Relaxed structures from a DFT study of Ti substituting for Si at the (011) twin boundary in MnP-type NiSi

They can include metastable forms and reference structures, such as a clean host or a free molecule. Learned potentials proposed many of the starting structures, and made any amorphous part.

A periodic cell (Ni80Si79Ti), relaxed in r2SCAN with the first 24 atoms held:
160
Lattice="5.111 6.4961 0 -5.111 6.4961 0 0 0 28.746" pbc="T T T"
Ni 1.278 2.086 0
Ni -1.278 2.733 0
Ni -1.278 5.334 0
Ni 3.833 5.334 0
Ni -3.833 5.981 0
Ni 1.278 5.981 0
Ni 1.278 8.582 0
Ni -1.278 9.229 0
Si -0.401 0.762 0.951
Si 0.401 4.01 0.951
Si -0.401 7.258 0.951
Si 0.401 10.507 0.951
Si -2.846 5.54 1.96
Si 2.265 5.54 1.96
Si -2.265 8.788 1.96
Si 2.846 8.788 1.96
Si -0.291 2.292 26.787
Si 0.291 5.54 26.787
Si -0.291 8.788 26.787
Si 0.291 12.036 26.787
Si -2.956 4.011 27.796
Si 2.155 4.01 27.796
Si -2.155 7.258 27.796
Si 2.956 7.258 27.796
Ni -1.219 4.207 2.681
Ni -3.895 7.455 2.679
Ni 1.218 7.455 2.684
Ni -1.222 10.704 2.682
Ni 1.314 3.656 3.067
Ni -1.317 6.903 3.066
Ni 3.793 6.904 3.067
Ni 1.312 10.152 3.065
Si -0.347 2.334 3.833
Si 0.344 5.583 3.834
Si -0.352 8.832 3.83
Si 0.34 12.079 3.829
Si -2.19 3.958 4.778
Si 2.918 3.963 4.784
Si -2.932 7.208 4.779
Si 2.189 7.21 4.784
Ni 1.236 2.659 5.576
Ni -1.25 5.906 5.568
Ni 3.866 5.904 5.583
Ni 1.234 9.16 5.566
Ni -1.318 2.073 5.915
Ni -3.803 5.315 5.903
Ni 1.312 5.321 5.918
Ni -1.331 8.571 5.907
Si 0.361 0.768 6.688
Si -0.359 4.017 6.686
Si 0.346 7.271 6.665
Si -0.37 10.507 6.694
Si -2.21 5.624 7.636
Si 2.18 8.854 7.638
Si 2.912 5.616 7.661
Si -2.931 8.891 7.657
Ni -1.258 7.578 8.415
Ni 3.867 7.563 8.424
Ni 1.24 10.803 8.415
Ni 1.227 4.326 8.466
Ni -1.335 3.712 8.74
Ni 1.296 6.98 8.72
Ni -3.793 6.991 8.763
Ni -1.318 10.224 8.782
Si -0.439 5.679 9.491
Si -0.341 12.174 9.519
Si 0.338 2.421 9.569
Si 0.375 8.913 9.554
Si -2.908 4.032 10.513
Si 2.18 3.995 10.546
Si -2.215 7.301 10.514
Si 2.898 7.258 10.512
Ni 1.165 5.941 11.106
Ni -1.257 2.704 11.314
Ni -3.873 5.967 11.29
Ni -1.223 9.226 11.285
Ni 3.799 5.342 11.551
Ni -1.349 5.42 11.635
Ni 1.288 2.114 11.656
Ni 1.363 8.627 11.662
Si -0.364 0.767 12.442
Si 0.286 4.063 12.378
Si -0.328 7.362 12.357
Si 0.326 10.597 12.41
Ti 2.04 5.926 13.302
Si -2.925 5.741 13.409
Si -2.166 9.011 13.403
Si 2.921 8.916 13.456
Ni -1.259 4.396 14.333
Ni -1.256 10.947 14.328
Ni 1.28 3.801 14.391
Ni -1.24 7.04 14.371
Ni -3.805 7.674 14.363
Ni 1.298 10.291 14.404
Ni 3.874 7.039 14.494
Ni 1.291 7.738 14.659
Si -0.429 9.047 15.348
Si 0.448 12.25 15.331
Si -0.379 2.516 15.352
Si 0.377 5.736 15.4
Si -2.817 4.243 16.348
Si 2.309 4.287 16.299
Si -2.252 7.491 16.328
Si 2.862 7.518 16.412
Ni 1.25 2.359 17.057
Ni -1.212 5.576 17.112
Ni 3.919 5.601 17.072
Ni 1.211 8.839 17.102
Ni -1.299 2.887 17.484
Ni -3.77 6.131 17.462
Ni 1.318 6.129 17.5
Ni -1.317 9.391 17.452
Si -0.307 0.967 18.235
Si 0.367 4.195 18.234
Si -0.351 7.461 18.246
Si 0.355 10.702 18.232
Si -2.179 5.801 19.199
Si 2.942 5.806 19.177
Si -2.911 9.045 19.172
Si 2.188 9.05 19.19
Ni -1.231 3.846 19.983
Ni -3.86 7.099 19.984
Ni 1.25 7.098 19.986
Ni -1.232 10.347 19.974
Ni 1.329 4.439 20.306
Ni -1.313 7.684 20.328
Ni 3.808 7.685 20.31
Ni 1.323 10.933 20.318
Si 0.379 2.49 21.087
Si -0.357 5.732 21.093
Si 0.371 8.982 21.093
Si -0.358 12.232 21.091
Si -2.187 4.088 22.058
Si 2.924 4.085 22.052
Si -2.913 7.336 22.063
Si 2.202 7.339 22.057
Ni -1.229 2.141 22.826
Ni -3.869 5.386 22.83
Ni 1.246 5.388 22.825
Ni -1.232 8.635 22.833
Ni 1.321 2.723 23.171
Ni -1.309 5.97 23.173
Ni 3.801 5.971 23.168
Ni 1.32 9.219 23.172
Si 0.373 0.772 23.965
Si -0.363 4.02 23.966
Si 0.375 7.267 23.965
Si -0.366 10.516 23.965
Si -2.901 5.601 24.911
Si 2.211 5.601 24.909
Si -2.206 8.85 24.911
Si 2.906 8.849 24.908
Ni 1.241 3.67 25.682
Ni -1.237 6.918 25.68
Ni 3.874 6.918 25.681
Ni 1.241 10.166 25.681
Ni -1.337 4.216 26.068
Ni -3.771 7.465 26.068
Ni 1.34 7.464 26.068
Ni -1.337 10.714 26.067

A periodic cell (Ni80Si79Ti), relaxed in r2SCAN with the first 24 atoms held:
160
Lattice="5.111 6.4961 0 -5.111 6.4961 0 0 0 28.746" pbc="T T T"
Ni 1.278 2.086 0
Ni -1.278 2.733 0
Ni -1.278 5.334 0
Ni 3.833 5.334 0
Ni -3.833 5.981 0
Ni 1.278 5.981 0
Ni 1.278 8.582 0
Ni -1.278 9.229 0
Si -0.401 0.762 0.951
Si 0.401 4.01 0.951
Si -0.401 7.258 0.951
Si 0.401 10.507 0.951
Si -2.846 5.54 1.96
Si 2.265 5.54 1.96
Si -2.265 8.788 1.96
Si 2.846 8.788 1.96
Si -0.291 2.292 26.787
Si 0.291 5.54 26.787
Si -0.291 8.788 26.787
Si 0.291 12.036 26.787
Si -2.956 4.011 27.796
Si 2.155 4.01 27.796
Si -2.155 7.258 27.796
Si 2.956 7.258 27.796
Ni -1.221 4.205 2.685
Ni -3.893 7.454 2.685
Ni 1.219 7.453 2.677
Ni -1.219 10.703 2.679
Ni 1.313 3.655 3.071
Ni -1.321 6.904 3.07
Ni 3.796 6.903 3.066
Ni 1.315 10.149 3.064
Si -0.346 2.332 3.841
Si 0.339 5.583 3.828
Si -0.344 8.828 3.823
Si 0.343 12.075 3.832
Si 2.928 3.949 4.781
Si -2.195 3.953 4.785
Si -2.937 7.199 4.787
Si 2.189 7.198 4.778
Ni 1.243 2.648 5.587
Ni -1.253 5.904 5.585
Ni 3.873 5.9 5.579
Ni 1.236 9.141 5.572
Ni -1.321 2.061 5.919
Ni -3.804 5.309 5.912
Ni 1.32 5.306 5.891
Ni -1.314 8.549 5.894
Si 0.36 0.757 6.713
Si -0.373 4.012 6.665
Si 0.371 7.245 6.668
Si -0.366 10.496 6.683
Si 2.924 5.611 7.646
Si -2.897 8.841 7.649
Si -2.222 5.609 7.659
Si 2.164 8.852 7.655
Ni 1.242 4.3 8.361
Ni -1.221 7.521 8.396
Ni 3.853 7.556 8.437
Ni 1.215 10.808 8.439
Ni -1.347 3.716 8.728
Ni 1.304 6.94 8.752
Ni -3.804 6.991 8.809
Ni -1.314 10.215 8.762
Si 0.341 2.464 9.511
Si -0.331 5.594 9.583
Si 0.355 8.89 9.56
Si -0.391 12.167 9.59
Si -2.95 4.044 10.51
Si 2.219 4.037 10.474
Si -2.097 7.203 10.479
Si 2.846 7.268 10.51
Ni -1.32 2.718 11.187
Ni 1.222 5.923 11.328
Ni -3.868 5.956 11.273
Ni -1.223 9.208 11.288
Ni 1.431 2.016 11.422
Ni -1.333 5.369 11.673
Ni 3.756 5.46 11.702
Ni 1.3 8.666 11.666
Si -0.292 0.92 12.34
Si -0.291 7.31 12.436
Si 0.28 10.609 12.41
Ti 0.377 3.818 12.512
Si -2.936 5.718 13.4
Si -2.197 8.993 13.381
Si 2.973 9.072 13.366
Si 2.132 5.735 13.46
Ni -3.877 7.692 14.21
Ni 3.831 7.037 14.342
Ni -1.255 10.915 14.344
Ni -1.299 7.034 14.406
Ni 1.302 7.706 14.382
Ni 1.268 10.295 14.399
Ni -1.305 4.448 14.495
Ni 1.356 3.791 14.584
Si -0.38 2.493 15.3
Si 0.417 5.781 15.342
Si -0.416 9.008 15.323
Si 0.398 12.288 15.303
Si -2.296 7.538 16.335
Si 2.853 7.516 16.311
Si -2.878 4.281 16.362
Si 2.297 4.307 16.475
Ni -1.223 5.612 17.043
Ni 1.217 2.383 17.089
Ni 3.927 5.628 17.101
Ni 1.222 8.844 17.06
Ni -1.311 2.908 17.42
Ni -3.798 6.159 17.446
Ni 1.329 6.173 17.479
Ni -1.295 9.39 17.474
Si -0.336 1 18.232
Si 0.333 4.243 18.241
Si -0.346 7.462 18.229
Si 0.361 10.716 18.233
Si -2.188 5.812 19.158
Si 2.936 5.82 19.192
Si -2.925 9.073 19.18
Si 2.198 9.055 19.16
Ni -1.241 3.865 19.97
Ni -3.865 7.11 19.973
Ni 1.245 7.111 19.976
Ni -1.232 10.359 19.984
Ni 1.317 4.451 20.327
Ni -1.316 7.697 20.301
Ni 3.799 7.7 20.314
Ni 1.325 10.938 20.312
Si 0.367 2.498 21.086
Si -0.367 5.75 21.087
Si 0.372 8.989 21.085
Si -0.355 12.244 21.09
Si -2.914 7.343 22.049
Si -2.188 4.093 22.053
Si 2.924 4.099 22.058
Si 2.197 7.342 22.053
Ni -1.234 2.144 22.829
Ni -3.869 5.394 22.825
Ni 1.239 5.395 22.829
Ni -1.235 8.642 22.822
Ni 1.317 2.73 23.164
Ni -1.314 5.976 23.168
Ni 3.8 5.978 23.17
Ni 1.317 9.224 23.168
Si 0.373 0.778 23.964
Si -0.369 4.025 23.964
Si 0.37 7.274 23.963
Si -0.366 10.521 23.964
Si -2.901 5.603 24.909
Si 2.21 5.603 24.909
Si -2.207 8.851 24.905
Si 2.904 8.851 24.908
Ni 1.24 3.672 25.678
Ni -1.238 6.921 25.68
Ni 3.873 6.92 25.681
Ni 1.24 10.168 25.68
Ni -1.338 4.218 26.068
Ni -3.771 7.466 26.067
Ni 1.339 7.466 26.067
Ni -1.338 10.713 26.068

A periodic cell (Ni80Si79Ti), relaxed in r2SCAN with the first 24 atoms held:
160
Lattice="5.111 6.4961 0 -5.111 6.4961 0 0 0 28.746" pbc="T T T"
Ni 1.278 2.086 0
Ni -1.278 2.733 0
Ni -1.278 5.334 0
Ni 3.833 5.334 0
Ni -3.833 5.981 0
Ni 1.278 5.981 0
Ni 1.278 8.582 0
Ni -1.278 9.229 0
Si -0.401 0.762 0.951
Si 0.401 4.01 0.951
Si -0.401 7.258 0.951
Si 0.401 10.507 0.951
Si -2.846 5.54 1.96
Si 2.265 5.54 1.96
Si -2.265 8.788 1.96
Si 2.846 8.788 1.96
Si -0.291 2.292 26.787
Si 0.291 5.54 26.787
Si -0.291 8.788 26.787
Si 0.291 12.036 26.787
Si -2.956 4.011 27.796
Si 2.155 4.01 27.796
Si -2.155 7.258 27.796
Si 2.956 7.258 27.796
Ni -1.219 4.214 2.682
Ni -3.895 7.462 2.683
Ni 1.217 7.462 2.684
Ni -1.219 10.71 2.68
Ni 1.313 3.667 3.069
Ni -1.319 6.914 3.071
Ni 3.792 6.913 3.065
Ni 1.316 10.163 3.069
Si -0.351 2.346 3.84
Si 0.344 5.595 3.839
Si -0.347 8.845 3.835
Si 0.34 12.091 3.836
Si -2.187 4 4.786
Si 2.92 3.997 4.785
Si -2.935 7.245 4.789
Si 2.187 7.249 4.786
Ni 1.23 2.705 5.585
Ni -1.248 5.944 5.58
Ni 3.865 5.946 5.584
Ni 1.239 9.201 5.582
Ni -1.322 2.123 5.925
Ni -3.808 5.358 5.914
Ni 1.315 5.362 5.92
Ni -1.326 8.608 5.905
Si 0.348 0.816 6.689
Si -0.369 4.069 6.719
Si 0.361 7.316 6.679
Si -0.38 10.547 6.699
Si -2.222 5.699 7.657
Si 2.932 5.691 7.669
Si -2.934 8.942 7.657
Si 2.199 8.951 7.663
Ni 1.255 4.385 8.44
Ni -1.246 7.66 8.394
Ni 1.21 10.877 8.423
Ni 3.872 7.647 8.455
Ni 1.338 7.062 8.749
Ni -1.321 3.819 8.8
Ni -3.831 7.067 8.763
Ni -1.335 10.299 8.795
Si -0.328 5.777 9.471
Si 0.37 2.526 9.633
Si 0.343 8.979 9.577
Si -0.373 12.24 9.591
Si -3.002 4.081 10.518
Si -2.278 7.433 10.461
Si 2.893 7.385 10.525
Si 2.169 4.131 10.596
Ni -1.264 2.825 11.289
Ni -3.907 6.061 11.312
Ni 1.25 6.077 11.283
Ni -1.244 9.287 11.308
Ni -1.448 5.499 11.354
Ni 1.358 2.281 11.725
Ni 3.794 5.523 11.7
Ni 1.298 8.724 11.694
Si -0.311 0.99 12.375
Si -0.339 7.318 12.352
Si 0.29 10.659 12.445
Ti -0.083 4.421 12.812
Si -2.763 5.535 13.349
Si 2.183 5.605 13.422
Si -2.079 8.867 13.416
Si 2.981 8.98 13.44
Ni -3.792 7.515 14.18
Ni 3.848 6.898 14.328
Ni -1.215 6.881 14.393
Ni 1.327 7.563 14.398
Ni 1.281 10.183 14.399
Ni -1.216 10.798 14.411
Ni 1.415 3.573 14.454
Ni -1.351 4.233 14.847
Si -0.29 2.283 15.298
Si 0.448 12.177 15.291
Si 0.435 5.604 15.351
Si -0.364 8.864 15.357
Si -2.257 7.372 16.318
Si 2.845 7.372 16.297
Si 2.32 4.134 16.392
Si -2.973 4.151 16.464
Ni 1.257 2.222 17.099
Ni -1.228 5.454 17.122
Ni 3.924 5.485 17.078
Ni 1.224 8.68 17.13
Ni -1.292 2.792 17.355
Ni -3.799 6.044 17.464
Ni 1.339 6.007 17.455
Ni -1.29 9.246 17.482
Si -0.349 0.881 18.214
Si 0.363 4.086 18.231
Si -0.347 7.305 18.24
Si 0.342 10.595 18.261
Si -2.195 5.718 19.195
Si 2.945 5.715 19.172
Si -2.913 8.961 19.194
Si 2.227 8.963 19.174
Ni -1.23 3.777 19.967
Ni -3.871 7.017 19.983
Ni 1.261 7.015 19.968
Ni -1.231 10.262 19.99
Ni 1.329 4.356 20.318
Ni -1.309 7.604 20.316
Ni 3.804 7.6 20.309
Ni 1.325 10.844 20.334
Si 0.364 2.412 21.085
Si -0.348 5.663 21.087
Si 0.374 8.895 21.089
Si -0.356 12.152 21.094
Si -2.177 4.039 22.056
Si 2.926 4.038 22.064
Si -2.914 7.287 22.056
Si 2.204 7.283 22.053
Ni -1.231 2.088 22.834
Ni -3.864 5.339 22.829
Ni 1.246 5.341 22.832
Ni -1.233 8.584 22.83
Ni 1.317 2.68 23.164
Ni -1.307 5.927 23.164
Ni 3.802 5.925 23.171
Ni 1.323 9.174 23.162
Si 0.376 0.729 23.963
Si -0.365 3.979 23.964
Si 0.376 7.227 23.96
Si -0.362 10.471 23.961
Si -2.897 5.588 24.91
Si 2.212 5.589 24.913
Si -2.209 8.836 24.909
Si 2.904 8.836 24.911
Ni 1.241 3.66 25.678
Ni -1.237 6.909 25.677
Ni 3.874 6.909 25.679
Ni 1.243 10.156 25.68
Ni -1.336 4.21 26.065
Ni -3.772 7.457 26.065
Ni 1.338 7.458 26.065
Ni -1.335 10.706 26.061

A slab (Ni80Si79Ti), relaxed in r2SCAN with the first 24 atoms held:
160
Lattice="5.111 6.4961 0 -5.111 6.4961 0 0 0 40.47" pbc="T T F"
Si -0.293 2.347 19.711
Si 0.298 5.595 19.711
Si -0.293 8.843 19.711
Si 0.298 12.091 19.711
Si -2.95 4.055 20.719
Si 2.161 4.055 20.719
Si -2.156 7.303 20.719
Si 2.955 7.303 20.719
Ni 1.278 2.13 21.662
Ni -1.276 2.772 21.68
Ni -1.273 5.379 21.662
Ni 3.838 5.378 21.662
Ni -3.829 6.02 21.68
Ni 1.282 6.02 21.68
Ni 1.278 8.627 21.662
Ni -1.276 9.268 21.68
Si -0.399 0.802 22.62
Si 0.404 4.05 22.62
Si -0.399 7.298 22.62
Si 0.404 10.546 22.62
Si -2.842 5.568 23.636
Si 2.269 5.568 23.636
Si -2.263 8.816 23.636
Si 2.848 8.816 23.636
Si -2.957 5.704 6.501
Si 2.154 5.704 6.501
Si -2.151 8.953 6.502
Si 2.96 8.953 6.502
Ni 1.282 3.757 7.285
Ni -1.279 7.006 7.285
Ni 3.832 7.006 7.285
Ni 1.282 10.254 7.285
Ni -1.344 4.394 7.513
Ni -3.764 7.642 7.512
Ni 1.347 7.642 7.513
Ni -1.344 10.891 7.513
Si -0.348 2.457 8.21
Si 0.351 5.705 8.21
Si -0.348 8.953 8.21
Si 0.351 12.201 8.21
Si -2.886 4.22 9.261
Si 2.225 4.219 9.261
Si -2.222 7.467 9.26
Si 2.889 7.467 9.26
Ni 1.232 2.285 10.026
Ni -1.229 5.533 10.026
Ni 3.882 5.534 10.026
Ni 1.232 8.781 10.026
Ni -1.306 2.861 10.344
Ni -3.802 6.109 10.344
Ni 1.309 6.109 10.344
Ni -1.306 9.357 10.344
Si -0.356 0.924 11.129
Si 0.359 4.172 11.128
Si -0.356 7.42 11.129
Si 0.359 10.668 11.128
Si -2.198 5.813 12.092
Si 2.913 5.813 12.092
Si -2.91 9.061 12.092
Si 2.201 9.061 12.092
Ni -1.237 3.869 12.881
Ni -3.87 7.118 12.881
Ni 1.241 7.117 12.881
Ni -1.237 10.366 12.881
Ni 1.318 4.454 13.208
Ni -1.315 7.702 13.208
Ni 3.796 7.702 13.208
Ni 1.318 10.95 13.208
Si 0.364 2.51 13.998
Si -0.361 5.757 13.997
Si 0.364 9.006 13.998
Si -0.361 12.254 13.997
Si -2.195 4.118 14.962
Si 2.917 4.117 14.962
Si -2.913 7.366 14.962
Si 2.198 7.365 14.961
Ni -1.237 2.172 15.736
Ni -3.871 5.421 15.737
Ni 1.241 5.42 15.737
Ni -1.237 8.668 15.738
Ni 1.316 2.753 16.085
Ni -1.312 6.001 16.084
Ni 3.799 6 16.084
Ni 1.317 9.248 16.084
Si 0.368 0.806 16.876
Si -0.364 4.053 16.876
Si 0.369 7.301 16.876
Si -0.364 10.549 16.875
Si -2.904 5.648 17.825
Si 2.207 5.648 17.825
Si -2.203 8.897 17.825
Si 2.908 8.896 17.824
Ni 1.242 3.717 18.6
Ni -1.238 6.966 18.601
Ni 3.873 6.965 18.601
Ni 1.242 10.213 18.6
Ni -1.334 4.27 18.977
Ni -3.772 7.519 18.977
Ni 1.339 7.518 18.977
Ni -1.334 10.767 18.976
Ni -1.213 4.237 24.353
Ni -3.887 7.49 24.356
Ni 1.216 7.49 24.359
Ni -1.218 10.73 24.36
Ni 1.313 3.688 24.734
Ni -1.309 6.94 24.745
Ni 3.793 6.939 24.732
Ni 1.318 10.188 24.753
Si -0.343 2.363 25.506
Si 0.346 5.618 25.522
Si -0.343 8.865 25.543
Si 0.35 12.122 25.497
Si -2.158 4.01 26.465
Si 2.901 4.002 26.461
Si -2.905 7.266 26.469
Si 2.182 7.269 26.461
Ni 3.868 5.963 27.21
Ni 1.222 2.686 27.255
Ni -1.228 5.967 27.282
Ni 1.261 9.217 27.283
Ni -1.303 2.108 27.588
Ni -3.769 5.375 27.563
Ni 1.322 5.381 27.605
Ni -1.318 8.646 27.64
Si -0.352 10.613 28.322
Si 0.319 0.764 28.426
Si -0.346 4.061 28.391
Si 0.376 7.33 28.402
Si 2.942 5.688 29.33
Si -3.003 8.865 29.333
Si -2.183 5.687 29.353
Si 2.256 8.902 29.351
Ni 1.276 10.855 30.014
Ni 1.246 4.375 30.131
Ni -1.257 7.611 30.117
Ni 3.882 7.579 30.202
Ni -1.389 10.18 30.259
Ni -1.306 3.807 30.465
Ni -3.803 7.002 30.488
Ni 1.348 7.075 30.469
Si -0.33 5.757 31.214
Si 0.34 9.045 31.172
Si 0.326 2.471 31.26
Ti -0.388 11.935 31.526
Si 2.232 4.081 32.25
Si -2.967 4.177 32.233
Si -2.214 7.344 32.266
Si 2.928 7.354 32.335
Ni 1.223 6.029 32.948
Ni -1.171 9.321 32.892
Ni -1.245 2.841 33.002
Ni 1.298 2.167 33.24
Ni -1.279 5.41 33.201
Ni -3.858 6.093 33.21
Ni 1.284 8.661 33.185
Ni 3.682 5.416 33.581
Si -0.391 7.355 33.943
Si -0.428 0.929 34.025
Si 0.417 4.135 33.983
Si 0.404 10.581 34.032

A slab (Ni80Si79Ti), relaxed in r2SCAN with the first 24 atoms held:
160
Lattice="5.111 6.4961 0 -5.111 6.4961 0 0 0 40.47" pbc="T T F"
Si -0.293 2.347 19.711
Si 0.298 5.595 19.711
Si -0.293 8.843 19.711
Si 0.298 12.091 19.711
Si -2.95 4.055 20.719
Si 2.161 4.055 20.719
Si -2.156 7.303 20.719
Si 2.955 7.303 20.719
Ni 1.278 2.13 21.662
Ni -1.276 2.772 21.68
Ni -1.273 5.379 21.662
Ni 3.838 5.378 21.662
Ni -3.829 6.02 21.68
Ni 1.282 6.02 21.68
Ni 1.278 8.627 21.662
Ni -1.276 9.268 21.68
Si -0.399 0.802 22.62
Si 0.404 4.05 22.62
Si -0.399 7.298 22.62
Si 0.404 10.546 22.62
Si -2.842 5.568 23.636
Si 2.269 5.568 23.636
Si -2.263 8.816 23.636
Si 2.848 8.816 23.636
Ti 2.054 5.768 6.271
Si 2.914 8.791 6.438
Si -2.942 5.706 6.491
Si -2.18 9.035 6.451
Ni -1.269 7.046 7.216
Ni 1.306 10.221 7.253
Ni 1.267 3.745 7.359
Ni -1.335 4.35 7.409
Ni 3.82 6.946 7.367
Ni -3.752 7.631 7.523
Ni -1.389 10.927 7.521
Ni 1.323 7.626 7.622
Si -0.381 2.433 8.206
Si 0.302 5.684 8.223
Si -0.374 8.978 8.204
Si 0.381 12.163 8.18
Si -2.853 4.184 9.225
Si -2.202 7.456 9.236
Si 2.233 4.236 9.283
Si 2.89 7.484 9.311
Ni 1.243 2.293 10.008
Ni -1.233 5.515 10.042
Ni 3.9 5.542 10.011
Ni 1.218 8.786 10.049
Ni -3.783 6.095 10.321
Ni 1.297 6.112 10.341
Ni -1.301 9.357 10.345
Ni -1.305 2.854 10.377
Si -0.326 0.917 11.129
Si 0.369 4.167 11.136
Si -0.365 7.419 11.139
Si 0.361 10.674 11.129
Si -2.205 5.808 12.098
Si 2.916 5.807 12.079
Si -2.906 9.054 12.085
Si 2.19 9.063 12.108
Ni -1.235 3.867 12.879
Ni -3.867 7.111 12.891
Ni 1.244 7.11 12.881
Ni -1.237 10.362 12.884
Ni 1.323 4.447 13.217
Ni -1.317 7.696 13.217
Ni 3.802 7.699 13.203
Ni 1.316 10.951 13.217
Si 0.368 2.506 13.997
Si -0.357 5.751 13.999
Si 0.363 9.001 14
Si -0.366 12.25 13.997
Si -2.194 4.117 14.962
Si 2.92 4.115 14.965
Si -2.911 7.364 14.97
Si 2.2 7.365 14.959
Ni -1.235 2.171 15.735
Ni -3.872 5.419 15.737
Ni 1.243 5.419 15.739
Ni -1.235 8.666 15.743
Ni 1.317 2.753 16.085
Ni -1.311 5.999 16.086
Ni 3.798 6.001 16.084
Ni 1.317 9.247 16.085
Si 0.368 0.805 16.877
Si -0.364 4.052 16.876
Si 0.371 7.299 16.878
Si -0.364 10.549 16.877
Si -2.903 5.648 17.825
Si 2.208 5.648 17.826
Si -2.203 8.897 17.827
Si 2.908 8.896 17.824
Ni 1.242 3.717 18.601
Ni -1.237 6.965 18.601
Ni 3.873 6.965 18.601
Ni 1.243 10.213 18.6
Ni -1.334 4.27 18.977
Ni -3.773 7.518 18.978
Ni 1.339 7.519 18.98
Ni -1.333 10.767 18.98
Ni -1.215 4.238 24.355
Ni -3.89 7.486 24.355
Ni 1.221 7.486 24.355
Ni -1.215 10.734 24.355
Ni 1.318 3.692 24.743
Ni -1.312 6.94 24.743
Ni 3.799 6.94 24.743
Ni 1.318 10.188 24.743
Si -0.34 2.37 25.515
Si 0.346 5.619 25.515
Si -0.34 8.866 25.515
Si 0.346 12.115 25.515
Si -2.186 4.018 26.464
Si 2.925 4.018 26.464
Si -2.92 7.266 26.464
Si 2.191 7.266 26.464
Ni 1.243 2.715 27.267
Ni -1.238 5.963 27.267
Ni 3.873 5.963 27.267
Ni 1.243 9.211 27.267
Ni -1.315 2.132 27.596
Ni -3.79 5.38 27.596
Ni 1.321 5.38 27.595
Ni -1.315 8.628 27.596
Si 0.357 0.826 28.376
Si -0.351 4.074 28.376
Si 0.357 7.322 28.376
Si -0.351 10.571 28.376
Si -2.192 5.675 29.345
Si 2.919 5.675 29.345
Si -2.913 8.923 29.345
Si 2.198 8.923 29.345
Ni 1.251 4.366 30.13
Ni -1.246 7.614 30.131
Ni 3.865 7.614 30.131
Ni 1.252 10.862 30.13
Ni -1.32 3.785 30.438
Ni -3.785 7.033 30.438
Ni 1.326 7.033 30.439
Ni -1.32 10.281 30.438
Si 0.34 2.473 31.209
Si -0.334 5.721 31.209
Si 0.34 8.969 31.209
Si -0.334 12.217 31.209
Si -2.899 3.954 32.261
Si 2.212 3.954 32.261
Si -2.207 7.202 32.261
Si 2.904 7.202 32.261
Ni -1.206 2.642 32.952
Ni -3.9 5.89 32.952
Ni 1.211 5.89 32.952
Ni -1.206 9.138 32.952
Ni 1.278 2.008 33.188
Ni -1.273 5.255 33.188
Ni 3.838 5.255 33.188
Ni 1.278 8.504 33.188
Si -0.4 0.706 33.964
Si 0.406 3.954 33.964
Si -0.4 7.202 33.964
Si 0.406 10.45 33.965
